Relaxed crystal structures

K2PdBi2 (Cmmm), relaxed in r2SCAN+rVV10:
{"group": "Cmmm", "cell": {"a": 9.29, "b": 10.362, "c": 3.376}, "sites": [["K", "4i", 0, 0.2915, 0], ["Pd", "2a", 0, 0, 0], ["Bi", "4h", 0.2324, 0, 0.5]]}
